Orthorhombic Cr2Te2ClI from first principles

This crystal was built from Cr2Se2ClI (Pmm2; itself a constructed crystal) by replacing Se by Te.

Method
The geometry is from rev-vdW-DF2 (VASP, 500 eV cutoff) under symmetry constraints. Single-point runs followed with TM (VASP).

Computing times, on virtual CPUs of a shared Intel Xeon server
Method | k-points | One run
rev-vdW-DF2 (VASP) | 10×7×5 | not given
r2SCAN+rVV10 (VASP) | 10×7×5 | not given
TM (VASP) | 10×7×5 | not given
HSE06 (VASP) | 6×4×3 | not given
PBEsol+DMFT (w2dynamics) | 10×6×4 | 10 min on 8 CPUs
One run is the wall time to compute the 6-atom cell from scratch, at fixed geometry with those k-points, plus any analysis of its bands, orbitals and charges, which differs between methods. DMFT's k-points and times are for primitive cells, which can have fewer atoms, and one run covers its bands and all the iterations of its loop.

The formation energy's elemental references include the I2 molecule. TM is Tao and Mo's meta-GGA, which comes from an expansion of the density matrix. The density of states is a broadened average over interpolated bands, and can be 20% or more from the value at the Fermi level itself. The spins were started parallel, and another order may lie lower.

Structure
The crystal is orthorhombic, Pmm2 (No. 25), with a = 3.761 Å, b = 5.433 Å, c = 7.898 Å. Its sites are Cl 1c (1/2, 0, 0.779); Cr 1a (0, 0, 0.972), 1d (1/2, 1/2, 0.277); Te 1b (0, 1/2, 0.032), 1c (1/2, 0, 0.220); I 1b (0, 1/2, 0.521).

Properties
Property | Method and value
Formation energy (eV/atom) | rev-vdW-DF2 gives −0.483
Spin moment per atom (μB) | rev-vdW-DF2 gives 1.02, TM gives 1.01
Volume per atom (Å³) | rev-vdW-DF2 gives 26.90
Density of states at E_F (states/eV per atom) | rev-vdW-DF2 gives 0.26, TM gives 0.19

It has no band gap in rev-vdW-DF2, and the states at the Fermi level are mainly Cr d. Dynamical mean-field theory (PBEsol+DMFT in w2dynamics; U = 5.7 eV and J = 0.7 eV on Cr d; a static U of 4 eV on Cl p and 3 eV on I p and 2 eV on Te p) describes the paramagnet at 600 K. Such results depend on U and J, and some true Mott insulators stay metals. The paramagnet is a bad metal, in which d electrons of Cr scatter too strongly to form quasiparticles, so it has no mass enhancement. It has unscreened d moments of up to 3.5 μB.